Relaxed point defects in Cd2TeZnSe2 (P3m1)

Each is one defect in a periodic cell, named by the atoms that it adds and removes. Nearby atoms may have rearranged, and its site needn't be the most stable one. Unless it was free, the lattice is the bulk crystal's, which may come from another functional.

One Se vacancy (Cd18Se17Te9Zn9, charge +2), relaxed in r2SCAN+rVV10:
53
Lattice="6.4652 -3.7327 -10.5468 0 7.4654 -10.5468 6.4652 3.7327 10.5468" pbc="T T T"
Te 6.486 3.742 -18.253
Cd 8.633 4.975 -14.735
Cd 6.413 1.233 -14.135
Cd 4.282 4.934 -14.141
Se 6.499 1.207 -11.492
Se 4.294 5.031 -11.496
Cd 8.615 -0.043 -10.485
Cd 4.273 7.481 -10.485
Cd 5.95 3.438 -10.344
Te 4.297 0.007 -7.761
Te 2.154 3.713 -7.767
Te 8.621 -0.024 -7.705
Te 6.475 3.738 -7.682
Te 10.767 3.736 -7.685
Te 4.289 7.477 -7.705
Te 8.62 7.456 -7.681
Zn 6.427 -1.223 -6.878
Zn 8.626 2.442 -6.881
Zn 4.295 2.477 -6.851
Zn 2.158 6.167 -6.875
Zn 6.43 6.244 -6.883
Zn 10.817 6.24 -6.885
Se 10.746 6.204 -4.452
Se 6.416 -1.222 -4.421
Se 4.296 2.476 -4.423
Se 8.617 2.511 -4.448
Se 2.148 6.156 -4.418
Se 6.478 6.21 -4.449
Cd 6.484 1.281 -3.594
Cd 10.761 1.294 -3.583
Cd 4.356 4.963 -3.59
Cd 6.504 8.67 -3.583
Cd 2.159 1.243 -3.528
Cd 8.615 4.974 -3.527
Se 2.151 1.244 -0.899
Se 6.406 1.219 -0.948
Se 10.824 1.231 -0.942
Se 4.26 4.934 -0.945
Se 8.611 4.976 -0.898
Se 6.471 8.766 -0.941
Cd 6.443 3.713 -0.043
Cd 10.789 3.725 -0.029
Cd 8.62 7.486 -0.038
Cd 0.036 0.021 0.06
Cd 8.617 0.591 0.203
Cd 4.822 7.162 0.199
Te 6.483 3.743 2.776
Zn 4.362 2.515 3.67
Zn 8.624 2.512 3.698
Zn 6.489 6.208 3.697
Se 4.37 2.525 6.128
Se 8.621 2.505 6.126
Se 6.479 6.212 6.125

One Se vacancy (Cd18Se17Te9Zn9, charge -2), relaxed in r2SCAN+rVV10:
53
Lattice="6.4652 -3.7327 -10.5468 0 7.4654 -10.5468 6.4652 3.7327 10.5468" pbc="T T T"
Te 6.453 3.73 -18.305
Cd 6.503 1.182 -14.083
Cd 4.292 5.015 -14.064
Cd 8.28 4.714 -13.333
Se 6.453 1.191 -11.443
Se 4.314 4.951 -11.42
Cd 6.829 3.862 -11.147
Cd 10.285 4.482 -10.692
Cd 8.995 6.932 -10.633
Te 6.526 3.76 -8.018
Te 10.768 3.747 -7.841
Te 8.621 7.487 -7.769
Te 4.304 0.005 -7.7
Te 8.613 0.002 -7.741
Te 2.16 3.728 -7.738
Te 4.317 7.457 -7.747
Zn 4.418 2.549 -6.945
Zn 8.609 2.538 -6.916
Zn 2.156 6.228 -6.859
Zn 6.501 6.165 -6.91
Zn 10.743 6.199 -6.855
Zn 6.481 -1.258 -6.82
Se 4.373 2.523 -4.461
Se 8.621 2.479 -4.458
Se 6.463 6.201 -4.452
Se 6.503 -1.28 -4.372
Se 2.157 6.228 -4.419
Se 10.8 6.225 -4.404
Cd 10.758 1.119 -3.56
Cd 2.19 1.266 -3.595
Cd 6.35 8.719 -3.551
Cd 6.485 1.211 -3.48
Cd 4.297 4.996 -3.456
Cd 8.636 4.968 -3.545
Se 2.273 1.299 -0.93
Se 10.829 1.278 -0.919
Se 8.57 4.95 -0.887
Se 6.426 8.717 -0.909
Se 6.707 1.134 -0.833
Se 4.317 5.294 -0.823
Cd 0.086 0.034 -0.073
Cd 4.442 0 -0.054
Cd 2.25 3.824 -0.053
Cd 6.361 3.702 -0.045
Cd 10.763 3.729 0.015
Cd 8.585 7.47 -0.028
Te 6.373 3.677 2.824
Zn 6.439 6.203 3.616
Zn 8.588 2.489 3.678
Zn 4.215 2.431 3.835
Se 8.554 2.477 6.131
Se 6.427 6.164 6.074
Se 4.021 2.307 6.289

One Se vacancy (Cd18Se17Te9Zn9, charge -1, atomic moments summing to 0.5 μB), relaxed in r2SCAN+rVV10:
53
Lattice="6.4652 -3.7327 -10.5468 0 7.4654 -10.5468 6.4652 3.7327 10.5468" pbc="T T T"
Te 6.462 3.731 -18.291
Cd 6.495 1.196 -14.094
Cd 4.291 5.001 -14.085
Cd 8.435 4.833 -13.325
Se 6.473 1.244 -11.448
Se 4.353 4.951 -11.435
Cd 6.835 3.886 -10.962
Cd 10.257 4.288 -10.747
Cd 8.855 6.986 -10.685
Cd 4.322 -0.009 -10.53
Te 6.515 3.755 -7.977
Te 10.747 3.758 -7.89
Te 8.621 7.446 -7.822
Te 4.327 -0.014 -7.696
Te 8.613 -0.002 -7.737
Te 2.162 3.761 -7.725
Te 4.306 7.461 -7.739
Zn 4.385 2.526 -6.946
Zn 8.618 2.529 -6.917
Zn 6.484 6.179 -6.91
Zn 10.755 6.197 -6.87
Zn 6.507 -1.275 -6.784
Zn 2.152 6.26 -6.8
Se 4.365 2.52 -4.467
Se 8.623 2.479 -4.463
Se 6.466 6.205 -4.458
Se 10.788 6.218 -4.426
Se 6.543 -1.31 -4.314
Se 2.152 6.297 -4.34
Cd 10.768 1.152 -3.56
Cd 2.177 1.259 -3.628
Cd 6.482 1.212 -3.507
Cd 4.298 4.995 -3.48
Cd 8.632 4.964 -3.547
Cd 6.383 8.712 -3.54
Se 2.236 1.281 -0.956
Se 6.653 1.144 -0.852
Se 10.796 1.237 -0.91
Se 8.598 4.964 -0.884
Se 6.374 8.697 -0.889
Se 4.308 5.245 -0.838
Cd 0.072 0.018 -0.058
Cd 4.395 0.002 -0.043
Cd 6.401 3.718 -0.028
Cd 2.231 3.793 -0.047
Cd 8.593 7.482 -0.015
Te 6.384 3.683 2.825
Zn 8.598 2.471 3.636
Zn 6.444 6.216 3.583
Zn 4.223 2.437 3.82
Se 6.423 6.189 6.049
Se 8.567 2.463 6.097
Se 4.073 2.338 6.285

One Te vacancy (Cd18Se18Te8Zn9, charge +2), relaxed in r2SCAN+rVV10:
53
Lattice="6.4652 -3.7327 -10.5468 0 7.4654 -10.5468 6.4652 3.7327 10.5468" pbc="T T T"
Cd 6.478 1.18 -14.116
Cd 4.266 5.009 -14.121
Cd 8.684 5.003 -14.116
Se 6.465 1.272 -11.484
Se 4.327 4.969 -11.486
Se 8.593 4.963 -11.485
Cd 4.342 0.045 -10.588
Cd 8.597 0.055 -10.579
Cd 2.215 3.73 -10.584
Cd 10.717 3.732 -10.581
Cd 4.347 7.419 -10.582
Cd 8.597 7.415 -10.587
Cd 6.462 3.734 -10.549
Te 4.263 -0.015 -7.77
Te 8.672 -0.005 -7.764
Te 2.116 3.692 -7.767
Te 6.462 3.734 -7.751
Te 10.806 3.695 -7.765
Te 4.328 7.52 -7.767
Te 8.609 7.513 -7.769
Zn 4.309 2.484 -6.893
Zn 8.62 2.492 -6.885
Zn 6.47 6.224 -6.891
Zn 6.469 -0.675 -6.674
Zn 2.652 5.935 -6.684
Zn 10.287 5.937 -6.671
Se 4.34 2.505 -4.456
Se 8.596 2.504 -4.451
Se 6.466 6.188 -4.455
Se 6.472 -1.261 -4.389
Se 2.143 6.229 -4.398
Se 10.796 6.23 -4.387
Cd 2.223 1.278 -3.546
Cd 6.472 1.259 -3.504
Cd 10.723 1.277 -3.547
Cd 4.328 4.969 -3.506
Cd 8.615 4.969 -3.505
Cd 6.473 8.637 -3.546
Se 2.217 1.285 -0.887
Se 6.469 1.255 -0.882
Se 10.722 1.273 -0.89
Se 4.317 4.976 -0.884
Se 8.614 4.972 -0.884
Se 6.46 8.641 -0.887
Cd 6.469 3.734 0.007
Te 6.467 3.733 2.811
Zn 4.347 2.511 3.746
Zn 8.592 2.506 3.745
Zn 6.465 6.182 3.746
Se 4.354 2.511 6.158
Se 8.583 2.511 6.158
Se 6.468 6.174 6.158
Cd 6.475 3.731 9.895

One interstitial Se atom (Cd18Se19Te9Zn9, charge -2), relaxed in r2SCAN+rVV10:
55
Lattice="6.4652 -3.7327 -10.5468 0 7.4654 -10.5468 6.4652 3.7327 10.5468" pbc="T T T"
Te 6.631 3.829 -18.15
Cd 8.572 4.949 -14.34
Cd 6.406 1.287 -14.106
Cd 4.329 4.907 -14.111
Se 8.42 4.861 -11.767
Se 6.482 1.236 -11.467
Se 4.301 4.985 -11.47
Cd 10.762 3.811 -10.664
Cd 8.684 7.398 -10.668
Cd 4.313 0.036 -10.592
Cd 6.439 3.719 -10.591
Cd 12.813 7.408 -10.638
Cd 8.614 -0.009 -10.53
Cd 4.308 7.44 -10.521
Se 10.74 6.189 -9.642
Te 4.299 0.008 -7.778
Te 2.148 3.732 -7.776
Te 6.468 3.739 -7.776
Te 8.607 0.005 -7.731
Te 4.308 7.455 -7.725
Te 10.793 3.509 -7.583
Te 8.443 7.579 -7.602
Zn 10.775 6.205 -7.19
Zn 4.313 2.498 -6.911
Zn 6.457 -1.195 -6.842
Zn 8.583 2.463 -6.823
Zn 2.196 6.199 -6.836
Zn 6.427 6.207 -6.83
Se 10.768 6.222 -4.562
Se 6.404 -1.162 -4.427
Se 4.306 2.493 -4.447
Se 8.523 2.493 -4.408
Se 2.183 6.128 -4.42
Se 6.43 6.114 -4.417
Cd 6.574 8.657 -3.774
Cd 10.787 1.315 -3.749
Cd 8.684 4.998 -3.568
Cd 2.206 1.27 -3.418
Cd 6.419 1.268 -3.446
Cd 4.304 4.935 -3.445
Se 10.755 1.452 -1.171
Se 6.625 8.612 -1.193
Se 8.612 4.983 -0.928
Se 2.124 1.216 -0.808
Se 6.458 1.241 -0.827
Se 4.313 4.978 -0.826
Cd 6.5 3.741 0.019
Cd 8.625 7.465 -0.047
Te 6.473 3.737 2.816
Zn 4.311 2.491 3.652
Zn 8.612 2.541 3.723
Zn 6.52 6.178 3.746
Se 4.334 2.487 6.077
Se 8.708 2.578 6.135
Se 6.573 6.242 6.159

One interstitial Se atom (Cd18Se19Te9Zn9, charge -1, atomic moments summing to 0.6 μB), relaxed in r2SCAN+rVV10:
55
Lattice="6.4652 -3.7327 -10.5468 0 7.4654 -10.5468 6.4652 3.7327 10.5468" pbc="T T T"
Te 6.537 3.882 -18.182
Cd 8.548 5.015 -14.467
Cd 6.425 1.288 -14.137
Cd 4.329 5.103 -14.009
Se 8.387 4.885 -11.887
Se 6.45 1.197 -11.494
Se 4.303 5.014 -11.39
Cd 6.453 3.681 -10.622
Cd 12.701 7.126 -10.462
Cd 8.734 7.174 -10.507
Se 10.682 5.464 -9.382
Te 4.31 0.089 -7.841
Te 8.639 0.081 -7.783
Te 2.161 3.783 -7.804
Te 6.501 3.79 -7.802
Te 4.314 7.516 -7.734
Te 8.552 7.657 -7.654
Te 10.818 3.713 -7.09
Zn 6.462 -1.093 -6.922
Zn 4.336 2.555 -6.93
Zn 2.174 6.254 -6.901
Zn 6.477 6.271 -6.908
Zn 8.559 2.499 -6.795
Zn 10.772 6.411 -6.824
Se 6.394 -1.099 -4.506
Se 4.315 2.484 -4.472
Se 2.163 6.175 -4.48
Se 6.463 6.191 -4.485
Se 8.551 2.478 -4.347
Se 10.762 6.38 -4.332
Cd 6.612 8.751 -3.875
Cd 10.788 1.278 -3.581
Cd 4.323 4.954 -3.594
Cd 8.653 5.005 -3.588
Cd 2.215 1.312 -3.357
Cd 6.425 1.287 -3.402
Se 6.638 8.587 -1.288
Se 10.744 1.185 -0.958
Se 4.297 4.842 -0.95
Se 8.631 4.924 -0.945
Se 2.002 1.118 -0.765
Se 6.522 1.148 -0.794
Cd 4.273 7.423 -0.677
Cd 10.78 3.646 -0.089
Cd 8.632 7.408 -0.079
Cd 4.274 0.048 0.013
Cd 2.106 3.646 -0.04
Cd 6.511 3.668 -0.04
Te 6.449 3.82 2.762
Zn 4.317 2.554 3.633
Zn 8.619 2.662 3.645
Zn 6.6 6.219 3.765
Se 4.339 2.522 6.054
Se 8.729 2.667 6.06
Se 6.551 6.22 6.211

One interstitial Te atom (Cd18Se18Te10Zn9, charge -2), loosely relaxed in r2SCAN+rVV10:
55
Lattice="6.4652 -3.7327 -10.5468 0 7.4654 -10.5468 6.4652 3.7327 10.5468" pbc="T T T"
Te 6.467 3.689 -18.33
Cd 4.344 4.95 -14.155
Cd 6.537 1.31 -13.973
Cd 8.852 5.206 -13.869
Se 5.805 -1.541 -11.622
Se 4.09 4.936 -11.532
Se 6.357 1.677 -11.384
Se 8.134 4.656 -11.238
Cd 8.11 -0.235 -10.704
Cd 10.52 3.695 -10.642
Cd 4.563 7.335 -10.6
Cd 4.341 0.164 -10.451
Cd 8.341 7.164 -10.318
Cd 5.978 3.867 -10.11
Te 8.6 -0.063 -7.88
Te 10.773 3.701 -7.797
Te 4.36 7.335 -7.806
Te 2.227 3.738 -7.722
Te 4.315 -0.026 -7.645
Te 8.592 7.423 -7.588
Te 6.438 3.674 -7.425
Zn 8.691 2.377 -6.884
Zn 10.812 6.163 -6.871
Zn 6.523 -1.294 -6.847
Zn 2.158 6.241 -6.81
Zn 4.257 2.418 -6.673
Zn 6.441 6.198 -6.671
Se 6.546 -1.304 -4.403
Se 8.712 2.439 -4.443
Se 10.8 6.177 -4.439
Se 2.185 6.376 -4.375
Se 4.315 2.44 -4.263
Se 6.434 6.205 -4.257
Cd 8.649 4.93 -3.576
Cd 6.562 1.186 -3.548
Cd 10.981 1.336 -3.536
Cd 4.225 4.969 -3.458
Cd 6.353 8.765 -3.49
Cd 2.125 1.195 -3.416
Te 10.328 -0.449 -1.572
Se 6.568 1.284 -0.905
Se 8.579 4.81 -0.937
Se 2.41 0.996 -0.83
Se 4.012 4.857 -0.838
Se 6.445 8.416 -0.838
Cd 6.281 3.789 -0.111
Cd 6.481 11.031 -0.104
Cd 8.585 7.251 0.017
Te 6.529 3.765 2.677
Zn 4.375 2.414 3.35
Zn 6.507 6.242 3.597
Zn 8.591 2.492 3.71
Se 4.429 2.501 5.71
Se 6.614 6.33 6.007
Se 8.59 2.456 6.147

Cd in place of one Se atom (Cd19Se17Te9Zn9, charge +4), relaxed in r2SCAN+rVV10:
54
Lattice="6.4652 -3.7327 -10.5468 0 7.4654 -10.5468 6.4652 3.7327 10.5468" pbc="T T T"
Te 6.528 3.754 -18.287
Cd 8.631 4.976 -14.711
Cd 6.425 1.248 -14.167
Cd 4.298 4.943 -14.167
Se 6.504 1.197 -11.528
Se 4.272 5.058 -11.528
Cd 8.604 -0.045 -10.514
Cd 5.852 3.396 -10.426
Cd 8.625 4.967 -8.606
Te 4.356 -0.028 -7.844
Te 2.167 3.763 -7.841
Te 8.635 -0.058 -7.742
Te 6.366 3.657 -7.687
Te 10.886 3.677 -7.675
Te 4.28 7.485 -7.749
Te 8.639 7.578 -7.687
Zn 6.464 -1.239 -6.852
Zn 2.178 6.19 -6.852
Zn 4.057 2.322 -6.799
Zn 8.641 2.334 -6.827
Zn 6.357 6.287 -6.845
Zn 10.923 6.292 -6.826
Se 6.48 6.209 -4.454
Se 6.421 -1.221 -4.425
Se 4.292 2.476 -4.432
Se 8.613 2.527 -4.444
Se 2.15 6.164 -4.425
Se 10.737 6.204 -4.444
Cd 6.485 1.271 -3.621
Cd 10.751 1.279 -3.613
Cd 4.345 4.973 -3.617
Cd 6.487 8.676 -3.612
Cd 2.15 1.243 -3.512
Cd 8.607 4.984 -3.53
Se 6.372 1.23 -0.98
Se 10.836 1.227 -0.976
Se 4.228 4.937 -0.976
Se 6.463 8.797 -0.974
Se 2.143 1.252 -0.91
Se 8.597 4.984 -0.914
Cd 6.418 3.728 -0.131
Cd 10.78 3.728 -0.132
Cd 8.602 7.498 -0.128
Cd 0.036 0.036 0.033
Cd 4.257 0.027 0.031
Cd 8.603 0.698 0.123
Cd 4.89 7.131 0.125
Te 6.449 3.706 2.703
Zn 4.354 2.492 3.692
Zn 8.639 2.79 3.749
Zn 6.766 6.048 3.753
Se 4.364 2.522 6.121
Se 8.622 2.503 6.115
Se 6.471 6.216 6.111

Cd in place of one Se atom (Cd19Se17Te9Zn9, charge -2), relaxed in r2SCAN+rVV10:
54
Lattice="6.4652 -3.7327 -10.5468 0 7.4654 -10.5468 6.4652 3.7327 10.5468" pbc="T T T"
Te 6.43 3.734 -18.27
Cd 6.521 1.211 -14.036
Cd 4.274 5.01 -14.004
Cd 8.395 5.084 -13.85
Cd 7.071 3.913 -11.685
Cd 8.846 6.821 -11.746
Se 6.446 1.287 -11.407
Se 4.419 4.904 -11.378
Cd 8.57 0.021 -10.553
Cd 2.177 3.787 -10.574
Cd 4.409 7.414 -10.592
Cd 10.71 3.803 -10.462
Cd 8.481 5.087 -9.522
Te 4.238 0.048 -7.764
Te 8.604 0.018 -7.728
Te 6.455 3.738 -7.746
Te 2.168 3.764 -7.728
Te 4.34 7.441 -7.742
Te 8.604 7.452 -7.73
Te 10.853 3.686 -7.546
Zn 6.401 -1.207 -6.95
Zn 2.161 6.26 -6.861
Zn 4.314 2.509 -6.815
Zn 8.577 2.506 -6.785
Zn 10.742 6.241 -6.766
Zn 6.49 6.191 -6.744
Se 6.306 -1.165 -4.544
Se 4.295 2.54 -4.364
Se 2.124 6.318 -4.433
Se 8.613 2.458 -4.346
Se 6.442 6.228 -4.313
Se 10.799 6.228 -4.331
Cd 2.204 1.209 -3.453
Cd 10.813 1.196 -3.495
Cd 4.227 5.042 -3.503
Cd 8.634 4.963 -3.511
Cd 6.36 8.75 -3.518
Cd 6.425 1.236 -3.442
Se 10.734 1.27 -0.86
Se 8.573 5.01 -0.874
Se 6.409 8.731 -0.866
Se 2.198 1.224 -0.817
Se 6.618 1.158 -0.814
Se 4.277 5.044 -0.849
Cd 12.885 0.051 -0.006
Cd 6.443 3.677 -0.044
Cd 10.774 3.757 -0.049
Te 6.442 3.706 2.801
Zn 4.288 2.458 3.678
Zn 8.606 2.486 3.701
Zn 6.572 6.158 3.758
Se 4.198 2.451 6.097
Se 8.557 2.473 6.154
Se 6.515 6.179 6.187

Cd in place of one Se atom (Cd19Se17Te9Zn9, charge -4), relaxed in r2SCAN+rVV10:
54
Lattice="6.4652 -3.7327 -10.5468 0 7.4654 -10.5468 6.4652 3.7327 10.5468" pbc="T T T"
Te 6.422 3.71 -18.269
Cd 6.521 1.27 -13.975
Cd 4.361 5.056 -13.992
Cd 8.718 4.936 -13.764
Cd 10.281 3.985 -11.629
Cd 8.425 6.771 -11.584
Cd 7.055 4.233 -11.548
Se 6.495 1.531 -11.364
Se 4.332 4.974 -11.365
Cd 4.565 -0.144 -10.697
Cd 8.564 0.122 -10.568
Cd 2.18 3.728 -10.586
Cd 12.763 7.408 -10.57
Cd 8.793 4.953 -9.469
Te 4.286 0.02 -7.791
Te 8.615 0.04 -7.721
Te 2.166 3.688 -7.732
Te 6.451 3.712 -7.717
Te 4.344 7.443 -7.74
Te 8.639 7.494 -7.688
Te 10.815 3.712 -7.601
Zn 6.428 -1.225 -6.914
Zn 2.159 6.197 -6.928
Zn 4.337 2.47 -6.797
Zn 6.53 6.181 -6.777
Zn 8.607 2.535 -6.732
Zn 10.738 6.207 -6.709
Se 6.494 -1.267 -4.503
Se 2.137 6.215 -4.515
Se 4.282 2.468 -4.351
Se 8.589 2.466 -4.293
Se 6.423 6.234 -4.327
Se 10.778 6.251 -4.276
Cd 4.228 4.975 -3.458
Cd 8.595 4.985 -3.455
Cd 6.418 8.763 -3.451
Cd 2.154 1.239 -3.386
Cd 6.422 1.156 -3.445
Cd 10.775 1.186 -3.428
Se 10.53 1.082 -0.818
Se 2.033 1.283 -0.76
Se 6.426 1.28 -0.817
Se 8.731 4.934 -0.831
Se 4.334 4.972 -0.829
Se 6.446 8.643 -0.824
Cd 4.266 0.01 -0.042
Cd 6.513 3.766 -0.023
Te 6.507 3.749 2.821
Zn 4.332 2.496 3.617
Zn 8.659 2.496 3.753
Zn 6.503 6.206 3.801
Se 4.312 2.507 6.03
Se 8.613 2.51 6.201
Se 6.466 6.218 6.245

Cd in place of one Se atom (Cd19Se17Te9Zn9, charge +3, atomic moments summing to 0.5 μB), relaxed in r2SCAN+rVV10:
54
Lattice="6.4652 -3.7327 -10.5468 0 7.4654 -10.5468 6.4652 3.7327 10.5468" pbc="T T T"
Te 6.499 3.745 -18.27
Cd 8.631 4.976 -14.69
Cd 6.429 1.236 -14.127
Cd 4.294 4.95 -14.127
Se 6.492 1.202 -11.487
Se 4.285 5.036 -11.484
Cd 6.056 3.501 -10.444
Cd 8.632 4.971 -9.394
Te 4.334 -0.013 -7.796
Te 2.165 3.746 -7.797
Te 8.626 -0.036 -7.722
Te 6.471 3.726 -7.668
Te 10.797 3.722 -7.663
Te 4.286 7.479 -7.726
Te 8.632 7.467 -7.665
Zn 6.454 -1.237 -6.86
Zn 4.199 2.411 -6.851
Zn 2.165 6.187 -6.86
Zn 8.643 2.393 -6.822
Zn 6.394 6.267 -6.833
Zn 10.87 6.254 -6.822
Se 6.42 -1.22 -4.416
Se 4.31 2.487 -4.441
Se 8.616 2.506 -4.416
Se 2.148 6.162 -4.416
Se 6.467 6.218 -4.424
Se 10.753 6.212 -4.416
Cd 6.478 1.269 -3.578
Cd 10.766 1.281 -3.572
Cd 4.338 4.969 -3.573
Cd 6.49 8.686 -3.568
Cd 2.159 1.243 -3.55
Cd 8.611 4.979 -3.538
Se 2.147 1.249 -0.924
Se 6.401 1.229 -0.936
Se 10.824 1.236 -0.934
Se 4.254 4.947 -0.933
Se 8.601 4.982 -0.916
Se 6.464 8.769 -0.93
Cd 6.449 3.734 -0.064
Cd 10.76 3.739 -0.062
Cd 8.61 7.471 -0.061
Cd 0.038 0.028 0.04
Cd 4.262 0.026 0.041
Cd 2.146 3.688 0.041
Cd 8.615 0.452 0.1
Cd 4.643 7.272 0.08
Te 6.462 3.721 2.749
Zn 4.349 2.501 3.685
Zn 8.633 2.629 3.697
Zn 6.61 6.14 3.695
Se 4.364 2.525 6.13
Se 8.621 2.489 6.107
Se 6.465 6.22 6.101

Cd in place of one Se atom (Cd19Se17Te9Zn9, charge -1, atomic moments summing to 0.5 μB), relaxed in r2SCAN+rVV10:
54
Lattice="6.4652 -3.7327 -10.5468 0 7.4654 -10.5468 6.4652 3.7327 10.5468" pbc="T T T"
Te 6.434 3.734 -18.283
Cd 6.509 1.214 -14.04
Cd 4.267 5.026 -14.04
Cd 8.408 5.073 -13.901
Cd 7.033 4.053 -11.661
Cd 8.662 6.766 -11.636
Se 6.472 1.385 -11.408
Se 4.422 4.951 -11.402
Cd 8.577 0.055 -10.557
Cd 2.225 3.739 -10.565
Cd 4.351 7.446 -10.551
Cd 10.817 3.738 -10.415
Cd 8.572 5.009 -9.396
Te 4.255 0.034 -7.811
Te 8.603 0.029 -7.734
Te 2.166 3.768 -7.73
Te 6.462 3.753 -7.748
Te 4.332 7.452 -7.718
Te 8.605 7.468 -7.741
Te 10.855 3.692 -7.511
Zn 6.41 -1.21 -6.963
Zn 4.302 2.487 -6.858
Zn 2.151 6.267 -6.855
Zn 8.57 2.498 -6.772
Zn 10.744 6.27 -6.768
Zn 6.494 6.212 -6.75
Se 6.32 -1.164 -4.557
Se 4.285 2.545 -4.405
Se 2.123 6.313 -4.419
Se 8.611 2.461 -4.34
Se 6.443 6.233 -4.325
Se 10.799 6.241 -4.337
Cd 2.207 1.217 -3.458
Cd 10.809 1.208 -3.492
Cd 6.407 1.251 -3.49
Cd 4.241 5.036 -3.509
Cd 8.633 4.973 -3.541
Cd 6.373 8.742 -3.514
Se 6.569 1.134 -0.851
Se 10.649 1.163 -0.861
Se 4.317 5.009 -0.853
Se 8.605 4.98 -0.897
Se 6.46 8.709 -0.861
Se 2.156 1.253 -0.822
Cd 10.805 3.716 -0.102
Cd 12.867 0.03 -0.014
Cd 6.494 3.655 -0.023
Te 6.433 3.7 2.815
Zn 4.265 2.467 3.699
Zn 8.617 2.508 3.691
Zn 6.59 6.146 3.764
Se 4.189 2.452 6.137
Se 8.552 2.486 6.141
Se 6.507 6.183 6.195

Cd in place of one Se atom (Cd19Se17Te9Zn9, charge -3, atomic moments summing to 0.5 μB), relaxed in r2SCAN+rVV10:
54
Lattice="6.4652 -3.7327 -10.5468 0 7.4654 -10.5468 6.4652 3.7327 10.5468" pbc="T T T"
Te 6.43 3.719 -18.27
Cd 6.531 1.23 -14.017
Cd 4.326 5.029 -13.997
Cd 8.567 4.989 -13.797
Cd 7.089 3.996 -11.552
Cd 8.755 6.77 -11.551
Cd 10.162 4.133 -11.498
Se 6.464 1.326 -11.39
Se 4.414 4.908 -11.372
Cd 4.374 -0.029 -10.597
Cd 8.622 0.074 -10.572
Cd 2.159 3.779 -10.606
Cd 4.392 7.42 -10.596
Cd 12.875 7.433 -10.566
Cd 8.557 4.993 -9.351
Te 4.276 0.021 -7.739
Te 8.616 0.036 -7.729
Te 2.158 3.723 -7.749
Te 10.791 3.723 -7.679
Te 4.352 7.44 -7.748
Te 8.625 7.494 -7.659
Te 6.431 3.705 -7.645
Zn 6.45 -1.232 -6.911
Zn 2.167 6.224 -6.909
Zn 4.283 2.477 -6.779
Zn 8.627 2.524 -6.739
Zn 6.506 6.196 -6.734
Zn 10.745 6.197 -6.74
Se 6.438 -1.232 -4.49
Se 2.145 6.247 -4.492
Se 4.281 2.493 -4.329
Se 8.619 2.456 -4.303
Se 6.435 6.236 -4.297
Se 10.801 6.236 -4.305
Cd 10.812 1.177 -3.468
Cd 4.234 4.998 -3.453
Cd 8.627 4.974 -3.49
Cd 6.405 8.765 -3.459
Cd 2.146 1.241 -3.411
Cd 6.433 1.2 -3.446
Se 8.627 4.976 -0.851
Se 2.165 1.242 -0.78
Se 6.594 1.176 -0.818
Se 10.709 1.211 -0.839
Se 4.304 5.115 -0.82
Se 6.364 8.658 -0.827
Cd 6.433 3.71 -0.069
Te 6.477 3.735 2.787
Zn 4.32 2.481 3.634
Zn 6.488 6.209 3.717
Zn 8.619 2.51 3.751
Se 4.268 2.47 6.048
Se 8.595 2.504 6.2
Se 6.477 6.203 6.165

Cd in place of one Te atom (Cd19Se18Te8Zn9, charge +4), relaxed in r2SCAN+rVV10:
54
Lattice="6.4652 -3.7327 -10.5468 0 7.4654 -10.5468 6.4652 3.7327 10.5468" pbc="T T T"
Cd 6.507 3.712 -15.751
Cd 6.488 0.995 -13.991
Cd 4.122 5.093 -14.011
Cd 8.848 5.087 -13.99
Se 6.451 1.281 -11.438
Se 4.31 4.974 -11.447
Se 8.575 4.965 -11.439
Cd 4.319 0.031 -10.602
Cd 8.595 0.042 -10.6
Cd 2.179 3.734 -10.595
Cd 10.726 3.736 -10.601
Cd 4.321 7.441 -10.592
Cd 8.596 7.437 -10.602
Cd 6.439 3.743 -10.544
Te 4.227 -0.01 -7.798
Te 8.68 -0.002 -7.796
Te 2.093 3.682 -7.79
Te 6.446 3.74 -7.764
Te 10.805 3.685 -7.797
Te 4.324 7.541 -7.789
Te 8.586 7.539 -7.799
Zn 4.298 2.488 -6.965
Zn 8.606 2.497 -6.972
Zn 6.46 6.229 -6.966
Zn 6.454 -0.572 -6.75
Zn 2.733 5.887 -6.735
Zn 10.189 5.897 -6.749
Se 4.31 2.467 -4.52
Se 8.645 2.475 -4.527
Se 6.485 6.232 -4.521
Se 6.476 -1.255 -4.426
Se 2.183 6.205 -4.395
Se 10.791 6.221 -4.427
Cd 2.215 1.264 -3.516
Cd 10.745 1.262 -3.52
Cd 6.489 1.453 -3.482
Cd 4.553 4.839 -3.47
Cd 8.46 4.859 -3.488
Cd 6.48 8.649 -3.514
Se 6.455 1.243 -0.911
Se 2.198 1.285 -0.888
Se 10.715 1.274 -0.892
Se 4.3 4.983 -0.909
Se 8.615 4.984 -0.914
Se 6.449 8.653 -0.888
Cd 6.464 3.734 -0.026
Te 6.457 3.738 2.759
Zn 4.352 2.527 3.698
Zn 8.564 2.52 3.702
Zn 6.45 6.17 3.699
Se 4.41 2.535 6.105
Se 8.536 2.536 6.107
Se 6.473 6.112 6.105
Cd 6.463 3.736 9.925
